Relaxed structures from a DFT study of Co substituting for Si at the coincidence interface of B20 CoSi(001) with Ti(0001)

They can include metastable forms and reference structures, such as a clean host or a free molecule. Learned potentials proposed many of the starting structures, and made any amorphous part.

A periodic cell (Co73Si71Ti60, net moment 10.1 μB), relaxed in r2SCAN with the first 39 atoms held:
204
Lattice="8.7644 0 0 -4.3822 13.1466 0 -0.5568 0.8516 22.4265" pbc="T T T"
Ti 0.111 4.222 18.52
Ti 4.551 6.603 18.522
Ti 4.428 11.947 18.452
Ti 4.497 1.356 18.684
Ti 0.084 9.249 18.672
Ti 2.911 4.484 18.986
Ti -1.334 6.698 18.956
Ti -2.708 9.281 19.018
Ti 7.466 1.507 19.138
Ti 1.796 1.921 19.108
Ti 3.014 9.566 19.143
Ti 6.134 4.07 19.152
Ti 1.827 7.018 19.178
Ti 1.752 12.111 19.162
Ti -1.797 12.254 19.228
Si -0.18 3.221 20.836
Si 4.22 3.202 20.804
Co 0.727 5.451 20.755
Co 5.112 5.558 20.763
Si 4.209 7.787 20.784
Co 0.681 0.978 20.904
Co 5.21 1.097 20.881
Si -0.12 7.792 20.871
Co 0.829 9.996 20.851
Co 5.079 10.062 20.914
Si 4.046 12.08 20.899
Si -0.081 12.095 21.037
Si 2.914 1.052 21.503
Si -1.48 5.448 21.462
Si 2.891 5.506 21.492
Si -1.456 9.915 21.501
Co 2.01 3.299 21.65
Co -2.36 7.752 21.628
Co 6.377 3.297 21.727
Co 2.012 7.764 21.725
Si 7.277 1.048 21.767
Si 2.903 9.891 21.763
Co -2.349 12.098 21.817
Co 1.991 12.1 21.922
Co 0.365 5.921 0.528
Co 4.763 5.946 0.515
Co 0.402 1.55 0.604
Co 4.749 1.516 0.563
Si 1.26 3.782 0.566
Si 5.616 3.789 0.573
Si 1.249 8.173 0.647
Si 5.648 8.186 0.615
Co 0.356 10.281 0.666
Co 4.77 10.346 0.685
Si -3.127 12.537 0.711
Si 1.235 12.556 0.729
Si 2.622 1.595 1.42
Co 3.496 3.732 1.448
Si -1.775 5.96 1.359
Si 2.625 5.958 1.399
Si 6.991 1.593 1.461
Co -0.881 3.719 1.456
Co -0.89 8.097 1.485
Co 3.504 8.108 1.521
Si -1.766 10.344 1.496
Co -0.885 12.5 1.547
Si 2.628 10.351 1.551
Co 3.494 12.511 1.589
Co 1.295 4.645 2.735
Co 5.679 4.648 2.73
Co 1.305 0.295 2.82
Co 5.665 0.291 2.828
Si 0.423 2.423 2.832
Si 4.797 2.423 2.823
Si 0.423 6.778 2.793
Si 4.82 6.781 2.8
Co 1.289 9.022 2.801
Co 5.682 9.023 2.796
Si 0.422 11.184 2.883
Si 4.819 11.19 2.89
Si -0.95 4.6 3.604
Si 3.442 4.6 3.608
Si -0.94 8.985 3.645
Si 3.432 0.238 3.685
Si 7.814 0.24 3.699
Co 2.573 2.468 3.695
Co 6.943 2.466 3.699
Co -1.814 6.836 3.66
Co 2.567 6.834 3.665
Si 3.45 8.982 3.663
Co -1.811 11.241 3.731
Co 2.566 11.24 3.747
Co 0.372 5.917 4.928
Co 4.765 5.917 4.943
Co 0.371 1.558 5
Co 4.755 1.555 5.002
Si 1.239 3.779 4.997
Si 5.62 3.781 5.012
Si 1.258 8.168 5.001
Si 5.637 8.162 5.011
Co 0.372 10.318 5.001
Co 4.763 10.317 5.006
Si -3.138 12.562 5.073
Si 1.245 12.566 5.074
Si -1.773 5.965 5.793
Si 2.63 5.957 5.785
Si 2.609 1.604 5.866
Si 6.987 1.603 5.876
Co -0.907 3.727 5.878
Co 3.49 3.72 5.881
Co -0.898 8.14 5.865
Co 3.504 8.12 5.873
Si -1.764 10.385 5.864
Si 2.644 10.375 5.865
Co -0.91 12.522 5.948
Co 3.49 12.521 5.948
Co 1.299 4.646 7.115
Si 0.436 6.801 7.116
Co 1.337 9.063 7.124
Co 1.308 0.305 7.229
Co 5.684 0.291 7.226
Co 5.673 4.657 7.158
Si 4.823 6.823 7.228
Co -3.065 9.064 7.153
Si 0.436 11.207 7.231
Si 0.407 2.429 7.259
Si 4.802 2.426 7.286
Si 4.793 11.196 7.302
Si -0.981 4.619 7.995
Si 3.44 4.617 8.007
Co 2.575 6.804 7.959
Co -1.79 6.866 7.959
Si -0.98 8.976 8.037
Co 2.564 2.468 8.125
Si 3.522 8.961 8.059
Co -1.858 11.248 8.148
Co 2.58 11.203 8.127
Si -0.944 13.37 8.117
Si 3.423 13.37 8.117
Co 6.934 2.502 8.16
Co 0.338 5.933 9.196
Co 4.737 5.921 9.344
Si 1.34 8.171 9.251
Co 0.384 10.279 9.28
Co 0.354 1.561 9.427
Si 1.216 3.835 9.426
Co 4.736 1.534 9.464
Co 4.742 10.323 9.503
Si 1.246 12.489 9.539
Si 5.63 3.795 9.637
Co 5.722 8.139 9.718
Si -3.118 12.559 9.679
Si -1.764 6.167 10.115
Si 2.396 5.948 10.173
Co 3.401 7.968 10.153
Si -1.732 10.116 10.205
Si 2.584 1.591 10.303
Si 6.952 1.628 10.332
Co -0.877 3.82 10.311
Co 3.398 3.867 10.252
Co -0.583 8.083 10.256
Si 2.511 10.225 10.313
Co 3.444 12.42 10.323
Co -0.895 12.452 10.345
Ti 5.517 5.334 11.932
Ti 0.078 5.656 11.905
Ti 1.446 8.24 11.851
Ti 0.051 0.546 12.034
Ti 4.527 2.694 12.031
Ti 1.398 3.135 12.013
Ti 0.159 10.747 11.965
Ti 4.456 8.413 12.086
Ti -3.066 11.142 12.092
Ti 1.299 13.341 12.068
Ti -1.444 8.432 12.377
Ti 7.349 3.178 12.522
Ti 2.994 5.825 12.591
Ti 3.011 11.158 12.623
Ti -1.417 13.545 12.551
Ti -1.512 6.322 14.19
Ti 7.266 1.088 14.319
Ti 2.97 3.716 14.305
Ti 1.165 6.819 14.302
Ti 2.884 8.986 14.301
Ti -3.158 9.477 14.338
Ti 1.239 1.573 14.364
Ti 5.579 4.141 14.38
Ti -1.421 11.599 14.387
Ti 1.179 12.036 14.436
Ti 0.262 4.223 14.598
Ti 4.653 6.85 14.616
Ti 0.228 9.441 14.632
Ti 4.615 1.529 14.712
Ti -4.11 12.133 14.693
Ti 2.838 5.692 16.38
Ti -1.578 8.25 16.445
Ti 7.215 3.009 16.474
Ti 2.778 10.903 16.467
Ti -1.573 13.539 16.566
Ti 1.864 3.1 16.702
Ti 6.269 5.616 16.691
Ti 0.198 6.161 16.72
Ti 1.844 8.333 16.74
Ti 0.183 0.911 16.797
Ti 4.487 8.746 16.79
Ti -2.532 10.9 16.776
Ti 1.893 13.554 16.785
Ti 4.509 3.491 16.855
Ti 0.108 11.394 16.899

A periodic cell (Co73Si71Ti60, net moment 6.2 μB), relaxed in r2SCAN with the first 39 atoms held:
204
Lattice="8.7644 0 0 -4.3822 13.1466 0 -0.5568 0.8516 22.4265" pbc="T T T"
Ti 0.111 4.222 18.52
Ti 4.551 6.603 18.522
Ti 4.428 11.947 18.452
Ti 4.497 1.356 18.684
Ti 0.084 9.249 18.672
Ti 2.911 4.484 18.986
Ti -1.334 6.698 18.956
Ti -2.708 9.281 19.018
Ti 7.466 1.507 19.138
Ti 1.796 1.921 19.108
Ti 3.014 9.566 19.143
Ti 6.134 4.07 19.152
Ti 1.827 7.018 19.178
Ti 1.752 12.111 19.162
Ti -1.797 12.254 19.228
Si -0.18 3.221 20.836
Si 4.22 3.202 20.804
Co 0.727 5.451 20.755
Co 5.112 5.558 20.763
Si 4.209 7.787 20.784
Co 0.681 0.978 20.904
Co 5.21 1.097 20.881
Si -0.12 7.792 20.871
Co 0.829 9.996 20.851
Co 5.079 10.062 20.914
Si 4.046 12.08 20.899
Si -0.081 12.095 21.037
Si 2.914 1.052 21.503
Si -1.48 5.448 21.462
Si 2.891 5.506 21.492
Si -1.456 9.915 21.501
Co 2.01 3.299 21.65
Co -2.36 7.752 21.628
Co 6.377 3.297 21.727
Co 2.012 7.764 21.725
Si 7.277 1.048 21.767
Si 2.903 9.891 21.763
Co -2.349 12.098 21.817
Co 1.991 12.1 21.922
Co 0.367 5.922 0.528
Co 4.767 5.944 0.514
Co 0.404 1.548 0.605
Co 4.748 1.518 0.562
Si 1.259 3.784 0.566
Si 5.622 3.787 0.577
Si 1.249 8.173 0.647
Si 5.649 8.186 0.615
Co 0.358 10.281 0.669
Co 4.769 10.345 0.684
Si -3.125 12.536 0.711
Si 1.235 12.557 0.729
Si 2.624 1.597 1.42
Co 3.498 3.734 1.448
Si -1.77 5.959 1.361
Si 2.625 5.959 1.399
Si 6.993 1.597 1.459
Co -0.879 3.722 1.461
Co -0.891 8.099 1.488
Co 3.505 8.107 1.522
Si -1.764 10.344 1.494
Si 2.626 10.349 1.55
Co -0.887 12.502 1.546
Co 3.495 12.51 1.588
Co 1.299 4.647 2.737
Co 5.679 4.65 2.733
Co 1.308 0.296 2.818
Co 5.671 0.291 2.826
Si 0.428 2.425 2.83
Si 4.8 2.424 2.821
Si 0.425 6.779 2.794
Si 4.821 6.783 2.801
Co 1.289 9.021 2.803
Co 5.681 9.024 2.796
Si 0.423 11.186 2.88
Si 4.819 11.19 2.889
Si -0.946 4.603 3.604
Si 3.444 4.603 3.609
Si -0.94 8.984 3.644
Si 3.436 0.239 3.681
Si 7.819 0.241 3.696
Co 2.578 2.471 3.693
Co 6.947 2.466 3.696
Co -1.817 6.836 3.661
Co 2.571 6.837 3.668
Si 3.449 8.984 3.667
Co -1.811 11.242 3.725
Co 2.567 11.239 3.744
Co 0.376 5.921 4.932
Co 4.764 5.918 4.947
Co 0.38 1.559 4.999
Co 4.761 1.554 4.998
Si 1.248 3.784 4.999
Si 5.626 3.782 5.009
Si 1.257 8.169 5.004
Si 5.633 8.167 5.017
Co 0.37 10.321 4.998
Co 4.765 10.319 5.005
Si -3.133 12.563 5.066
Si 1.249 12.565 5.068
Si -1.769 5.966 5.794
Si 2.629 5.969 5.795
Si 2.62 1.607 5.861
Si 6.996 1.603 5.871
Co -0.899 3.728 5.873
Co 3.501 3.724 5.889
Co -0.905 8.128 5.854
Co 3.499 8.135 5.888
Si -1.77 10.376 5.854
Si 2.637 10.376 5.862
Co -0.908 12.515 5.945
Co 3.499 12.522 5.939
Co 1.309 4.654 7.119
Si 0.44 6.811 7.13
Co 1.319 9.059 7.136
Co 1.331 0.3 7.223
Co 5.701 0.285 7.213
Co 5.689 4.656 7.155
Si 4.809 6.808 7.196
Co -3.071 9.065 7.181
Si 0.446 11.211 7.231
Si 0.425 2.431 7.25
Si 4.82 2.417 7.284
Si 4.798 11.199 7.299
Si -0.953 4.609 7.986
Si 3.448 4.619 8.01
Co 2.58 6.821 7.986
Co -1.816 6.868 7.999
Si -0.937 8.976 7.982
Co 2.585 2.468 8.117
Si 3.443 9.01 8.081
Co 2.586 11.221 8.095
Co -1.841 11.257 8.127
Si -0.915 13.371 8.111
Si 3.434 13.37 8.107
Co 6.95 2.492 8.152
Co 0.365 5.94 9.207
Co 4.786 5.907 9.316
Si 1.332 8.209 9.336
Co 0.324 10.27 9.284
Co 0.389 1.555 9.406
Si 1.252 3.836 9.422
Co 4.775 1.501 9.46
Si 5.705 8.109 9.542
Co 4.81 10.259 9.451
Si 5.645 3.76 9.639
Si 1.291 12.376 9.616
Si -3.09 12.548 9.682
Si -1.718 6.006 10.11
Si 2.434 5.952 10.177
Co 3.507 7.929 10.178
Co -0.754 8.052 10.202
Si -1.746 10.179 10.216
Si 2.617 1.592 10.29
Si 6.98 1.598 10.309
Co -0.844 3.777 10.288
Co 3.428 3.879 10.251
Co 3.487 12.413 10.3
Co -0.877 12.472 10.337
Co 2.506 10.129 10.401
Ti 5.484 5.325 11.925
Ti 0.122 5.621 11.939
Ti 1.43 8.241 11.936
Ti 0.043 0.544 12.024
Ti 4.518 2.692 12.039
Ti 1.404 3.116 12.005
Ti 0.115 10.787 11.965
Ti 4.439 8.442 12.119
Ti -3.024 11.193 12.117
Ti 1.313 13.366 12.063
Ti -1.413 8.485 12.399
Ti 7.351 3.185 12.499
Ti 2.985 11.082 12.485
Ti -1.411 13.547 12.54
Ti 2.982 5.824 12.603
Ti -1.509 6.326 14.179
Ti 7.267 1.115 14.319
Ti 2.965 3.712 14.307
Ti 1.161 6.818 14.322
Ti 2.878 8.986 14.305
Ti -3.144 9.476 14.339
Ti 1.243 1.552 14.355
Ti 5.584 4.141 14.374
Ti -1.417 11.616 14.394
Ti 1.214 12.029 14.415
Ti 0.259 4.214 14.595
Ti 4.655 6.844 14.619
Ti 0.225 9.448 14.64
Ti 4.613 1.523 14.714
Ti -4.147 12.111 14.656
Ti 2.835 5.688 16.384
Ti -1.579 8.252 16.443
Ti 7.216 3.008 16.48
Ti 2.774 10.901 16.48
Ti -1.574 13.544 16.576
Ti 1.859 3.093 16.699
Ti 6.271 5.617 16.688
Ti 0.196 6.158 16.724
Ti 1.841 8.332 16.745
Ti 0.177 0.896 16.783
Ti 4.484 8.745 16.787
Ti -2.541 10.906 16.769
Ti 1.887 13.553 16.776
Ti 4.508 3.49 16.852
Ti 0.105 11.396 16.893

A periodic cell (Co73Si71Ti60, net moment 7.5 μB), relaxed in r2SCAN with the first 39 atoms held:
204
Lattice="8.7644 0 0 -4.3822 13.1466 0 -0.5568 0.8516 22.4265" pbc="T T T"
Ti 0.111 4.222 18.52
Ti 4.551 6.603 18.522
Ti 4.428 11.947 18.452
Ti 4.497 1.356 18.684
Ti 0.084 9.249 18.672
Ti 2.911 4.484 18.986
Ti -1.334 6.698 18.956
Ti -2.708 9.281 19.018
Ti 7.466 1.507 19.138
Ti 1.796 1.921 19.108
Ti 3.014 9.566 19.143
Ti 6.134 4.07 19.152
Ti 1.827 7.018 19.178
Ti 1.752 12.111 19.162
Ti -1.797 12.254 19.228
Si -0.18 3.221 20.836
Si 4.22 3.202 20.804
Co 0.727 5.451 20.755
Co 5.112 5.558 20.763
Si 4.209 7.787 20.784
Co 0.681 0.978 20.904
Co 5.21 1.097 20.881
Si -0.12 7.792 20.871
Co 0.829 9.996 20.851
Co 5.079 10.062 20.914
Si 4.046 12.08 20.899
Si -0.081 12.095 21.037
Si 2.914 1.052 21.503
Si -1.48 5.448 21.462
Si 2.891 5.506 21.492
Si -1.456 9.915 21.501
Co 2.01 3.299 21.65
Co -2.36 7.752 21.628
Co 6.377 3.297 21.727
Co 2.012 7.764 21.725
Si 7.277 1.048 21.767
Si 2.903 9.891 21.763
Co -2.349 12.098 21.817
Co 1.991 12.1 21.922
Co 0.366 5.921 0.528
Co 4.762 5.944 0.513
Co 0.4 1.545 0.604
Co 4.744 1.517 0.561
Si 1.254 3.782 0.563
Si 5.617 3.786 0.574
Si 1.244 8.171 0.648
Si 5.646 8.184 0.616
Co 0.355 10.28 0.67
Co 4.765 10.344 0.685
Si -3.129 12.533 0.711
Si 1.23 12.554 0.729
Si 2.619 1.592 1.417
Co 3.493 3.732 1.443
Si -1.774 5.959 1.359
Si 2.62 5.957 1.4
Si 6.987 1.594 1.458
Co -0.884 3.719 1.456
Co -0.895 8.099 1.49
Co 3.499 8.103 1.523
Si -1.77 10.339 1.495
Co -0.892 12.497 1.546
Si 2.621 10.345 1.55
Co 3.49 12.506 1.587
Co 1.288 4.642 2.734
Co 5.672 4.648 2.726
Co 1.3 0.292 2.818
Co 5.661 0.289 2.827
Si 0.417 2.42 2.826
Si 4.792 2.422 2.817
Si 0.42 6.775 2.796
Si 4.812 6.778 2.803
Co 1.285 9.015 2.805
Co 5.672 9.02 2.798
Si 0.417 11.181 2.881
Si 4.809 11.184 2.89
Si -0.957 4.601 3.598
Si 3.431 4.597 3.599
Si -0.949 8.982 3.644
Si 3.428 0.23 3.681
Si 7.804 0.235 3.695
Co 2.566 2.459 3.689
Co 6.939 2.464 3.694
Co -1.823 6.832 3.659
Co 2.562 6.824 3.683
Si 3.441 8.975 3.668
Co -1.821 11.238 3.728
Co 2.558 11.238 3.746
Co 0.358 5.907 4.941
Co 4.755 5.897 4.944
Co 0.353 1.549 4.992
Co 4.739 1.561 4.992
Si 1.225 3.77 4.985
Si 5.615 3.774 5.002
Si 1.245 8.158 5.001
Si 5.623 8.156 5.017
Co 0.361 10.318 4.998
Co 4.751 10.313 5.011
Si -3.149 12.557 5.067
Si 1.233 12.568 5.073
Si 2.642 5.932 5.828
Si -1.781 5.978 5.797
Si 2.591 1.582 5.854
Si 6.966 1.604 5.873
Co -0.911 3.721 5.873
Co 3.461 3.692 5.861
Co -0.925 8.137 5.856
Co 3.501 8.115 5.881
Si -1.78 10.38 5.86
Si 2.624 10.378 5.86
Co -0.917 12.517 5.936
Co 3.477 12.521 5.948
Co 1.272 4.632 7.107
Co 5.708 4.666 7.129
Si 0.406 6.813 7.117
Co 1.302 9.059 7.111
Co 1.286 0.29 7.226
Co 5.667 0.305 7.227
Si 0.385 2.413 7.25
Si 4.764 6.748 7.24
Co -3.092 9.06 7.176
Si 0.423 11.214 7.242
Si 4.767 2.476 7.319
Si 4.789 11.202 7.294
Si -0.974 4.609 7.999
Co -1.844 6.889 8.015
Co 2.542 6.864 7.969
Si -0.95 9.003 7.989
Si 3.446 9.003 8.021
Co 2.524 2.438 8.096
Co 3.481 4.659 8.094
Co -1.847 11.238 8.13
Co 2.567 11.212 8.122
Si -0.949 13.37 8.108
Si 3.408 13.372 8.117
Co 6.921 2.499 8.155
Co 0.338 5.953 9.192
Si 1.275 8.179 9.282
Co 0.37 10.275 9.315
Co 0.366 1.545 9.414
Si 1.26 3.853 9.412
Co 4.771 10.271 9.439
Co 4.739 1.533 9.469
Co 4.809 6.002 9.49
Si 5.695 8.162 9.548
Si 1.247 12.487 9.546
Si 5.61 3.802 9.623
Si -3.116 12.534 9.667
Si -1.714 6.048 10.147
Si 2.424 5.991 10.144
Co 3.428 8.028 10.139
Co -0.763 8.09 10.204
Si -1.737 10.213 10.231
Si 2.587 1.561 10.303
Si 6.96 1.629 10.329
Co -0.851 3.793 10.286
Co 3.408 3.885 10.344
Si 2.532 10.228 10.311
Co 3.459 12.407 10.319
Co -0.894 12.477 10.334
Ti 0.171 5.626 11.91
Ti 1.445 8.274 11.876
Ti 0.06 0.553 12.023
Ti 4.576 2.679 12.035
Ti 1.408 3.095 12.001
Ti 5.578 5.296 11.986
Ti 0.183 10.786 11.973
Ti 4.476 8.441 12.095
Ti -3.052 11.197 12.129
Ti 1.307 13.341 12.065
Ti -1.386 8.514 12.419
Ti 7.391 3.183 12.518
Ti 3.045 5.894 12.562
Ti 3.015 11.165 12.631
Ti -1.405 13.571 12.564
Ti -1.471 6.336 14.182
Ti 7.271 1.095 14.318
Ti 2.98 3.735 14.262
Ti 1.19 6.837 14.294
Ti 2.905 8.983 14.294
Ti -3.144 9.493 14.342
Ti 1.242 1.58 14.368
Ti 5.605 4.139 14.396
Ti -1.408 11.611 14.395
Ti 1.189 12.055 14.447
Ti 0.281 4.238 14.591
Ti 4.689 6.85 14.619
Ti 0.259 9.463 14.648
Ti 4.618 1.546 14.727
Ti -4.104 12.141 14.706
Ti 2.851 5.696 16.371
Ti -1.565 8.256 16.432
Ti 7.23 3.012 16.471
Ti 2.78 10.905 16.466
Ti -1.57 13.546 16.573
Ti 1.876 3.109 16.692
Ti 6.288 5.623 16.694
Ti 0.213 6.167 16.72
Ti 1.857 8.336 16.745
Ti 0.191 0.918 16.802
Ti 4.497 8.752 16.789
Ti -2.523 10.905 16.779
Ti 1.9 13.562 16.789
Ti 4.517 3.502 16.853
Ti 0.114 11.402 16.909

A periodic cell (Co73Si71Ti60, net moment 0.6 μB), relaxed in r2SCAN with the first 39 atoms held:
204
Lattice="8.7644 0 0 -4.3822 13.1466 0 -0.5568 0.8516 22.4265" pbc="T T T"
Ti 0.111 4.222 18.52
Ti 4.551 6.603 18.522
Ti 4.428 11.947 18.452
Ti 4.497 1.356 18.684
Ti 0.084 9.249 18.672
Ti 2.911 4.484 18.986
Ti -1.334 6.698 18.956
Ti -2.708 9.281 19.018
Ti 7.466 1.507 19.138
Ti 1.796 1.921 19.108
Ti 3.014 9.566 19.143
Ti 6.134 4.07 19.152
Ti 1.827 7.018 19.178
Ti 1.752 12.111 19.162
Ti -1.797 12.254 19.228
Si -0.18 3.221 20.836
Si 4.22 3.202 20.804
Co 0.727 5.451 20.755
Co 5.112 5.558 20.763
Si 4.209 7.787 20.784
Co 0.681 0.978 20.904
Co 5.21 1.097 20.881
Si -0.12 7.792 20.871
Co 0.829 9.996 20.851
Co 5.079 10.062 20.914
Si 4.046 12.08 20.899
Si -0.081 12.095 21.037
Si 2.914 1.052 21.503
Si -1.48 5.448 21.462
Si 2.891 5.506 21.492
Si -1.456 9.915 21.501
Co 2.01 3.299 21.65
Co -2.36 7.752 21.628
Co 6.377 3.297 21.727
Co 2.012 7.764 21.725
Si 7.277 1.048 21.767
Si 2.903 9.891 21.763
Co -2.349 12.098 21.817
Co 1.991 12.1 21.922
Co 0.372 5.926 0.529
Co 4.77 5.948 0.514
Co 4.751 1.524 0.562
Co 0.408 1.552 0.605
Si 1.263 3.789 0.567
Si 5.627 3.793 0.578
Si 1.252 8.177 0.648
Si 5.654 8.191 0.616
Co 0.362 10.285 0.669
Co 4.773 10.349 0.684
Si -3.122 12.541 0.711
Si 1.239 12.562 0.728
Si 2.629 1.607 1.419
Si -1.764 5.967 1.362
Si 2.631 5.966 1.4
Si 6.999 1.607 1.459
Co -0.876 3.731 1.462
Co 3.503 3.743 1.45
Co -0.886 8.107 1.491
Co 3.511 8.113 1.522
Si -1.759 10.351 1.495
Si 2.632 10.356 1.549
Co -0.883 12.51 1.546
Co 3.5 12.52 1.587
Co 1.308 4.657 2.74
Co 5.687 4.663 2.736
Co 1.316 0.31 2.815
Co 5.677 0.305 2.823
Si 0.436 2.44 2.83
Si 4.808 2.438 2.822
Si 0.434 6.787 2.796
Si 4.829 6.793 2.805
Co 1.298 9.028 2.802
Co 5.69 9.033 2.797
Si 0.432 11.196 2.876
Si 4.827 11.201 2.884
Si -0.935 4.617 3.608
Si 3.455 4.619 3.615
Si -0.93 8.996 3.646
Si 3.446 0.257 3.68
Si 7.826 0.26 3.692
Co 2.586 2.487 3.693
Co 6.956 2.485 3.697
Co -1.804 6.848 3.663
Co 2.58 6.845 3.67
Si 3.459 8.995 3.663
Co -1.804 11.257 3.722
Co 2.576 11.255 3.738
Co 0.393 5.933 4.939
Co 0.388 1.582 4.998
Co 4.772 1.578 5
Si 1.26 3.801 5.008
Si 5.637 3.802 5.014
Co 4.781 5.938 4.958
Si 1.268 8.181 5.002
Si 5.649 8.18 5.016
Co 0.386 10.335 4.991
Co 4.779 10.336 4.998
Si -3.119 12.591 5.06
Si 1.258 12.585 5.062
Si -1.752 5.988 5.801
Si 2.648 5.985 5.807
Si 2.63 1.632 5.863
Si 7.005 1.63 5.873
Co -0.892 3.747 5.886
Co 3.511 3.746 5.891
Co 3.513 8.139 5.873
Co -0.886 8.151 5.864
Si -1.748 10.398 5.853
Si 2.653 10.394 5.855
Co -0.894 12.549 5.928
Co 3.5 12.555 5.934
Co 1.329 4.669 7.133
Si 0.466 6.83 7.133
Co 1.341 9.075 7.122
Co 1.328 0.338 7.221
Co 5.708 0.314 7.213
Co 5.708 4.679 7.166
Si 4.851 6.853 7.236
Co -3.057 9.074 7.164
Si 0.449 11.227 7.215
Si 4.83 11.24 7.232
Si 4.828 2.449 7.285
Si 0.433 2.459 7.268
Si -0.931 4.634 8.004
Si 3.461 4.638 8.021
Co -1.765 6.872 8.004
Co 2.621 6.859 8.004
Si -0.949 9.015 8.017
Si 3.5 9.006 8.048
Co 2.588 2.495 8.134
Co 2.592 11.247 8.093
Co -1.81 11.288 8.095
Si -0.919 13.401 8.099
Si 3.451 13.394 8.114
Co 6.963 2.524 8.166
Co 0.393 5.965 9.219
Co 4.782 5.927 9.342
Si 1.346 8.219 9.273
Co 0.423 10.318 9.281
Co 4.769 10.387 9.344
Co 0.384 1.582 9.437
Co 4.769 1.551 9.456
Si 1.257 3.862 9.47
Si 1.27 12.518 9.514
Si 5.655 3.795 9.643
Ti 5.655 8.197 9.744
Si -3.089 12.578 9.655
Si -1.669 6.082 10.142
Si 2.464 6.001 10.185
Co -0.659 8.133 10.223
Si -1.657 10.283 10.188
Si 2.63 1.599 10.291
Co -0.854 3.83 10.312
Co 3.433 3.904 10.282
Co 3.413 8.078 10.28
Si 2.556 10.304 10.339
Co 3.473 12.431 10.294
Co -0.873 12.49 10.336
Si 6.99 1.621 10.356
Ti 5.553 5.345 11.94
Ti 0.183 5.611 11.936
Ti 1.451 8.262 11.888
Ti -3.443 10.721 11.889
Ti 4.563 2.676 12.024
Ti 1.388 3.023 12.024
Ti 0.168 10.715 11.993
Ti 1.271 13.317 12.054
Ti -4.328 13.551 12.098
Co 4.489 8.194 12.358
Ti -1.536 8.366 12.358
Ti 7.379 3.17 12.528
Ti -1.451 13.567 12.546
Ti 3.093 5.962 12.611
Ti 2.871 11.136 12.757
Ti -1.486 6.268 14.195
Ti 7.236 1.05 14.3
Ti 2.958 3.73 14.261
Ti 1.178 6.799 14.32
Ti 2.92 8.925 14.301
Ti -1.52 11.55 14.3
Ti 1.21 1.56 14.382
Ti 5.579 4.117 14.377
Ti -3.196 9.433 14.382
Ti 1.08 12.04 14.457
Ti 0.263 4.204 14.613
Ti 0.209 9.424 14.612
Ti 4.583 1.535 14.702
Ti 4.699 6.806 14.722
Ti -4.15 12.107 14.707
Ti 2.829 5.678 16.396
Ti -1.59 8.219 16.44
Ti 2.746 10.888 16.449
Ti 7.209 2.983 16.468
Ti -1.591 13.51 16.537
Ti 1.87 3.087 16.695
Ti 6.29 5.585 16.714
Ti 0.204 6.144 16.73
Ti 1.823 8.322 16.745
Ti -2.547 10.887 16.748
Ti 0.173 0.904 16.808
Ti 4.505 3.489 16.847
Ti 4.465 8.739 16.795
Ti 1.875 13.54 16.783
Ti 0.081 11.381 16.9
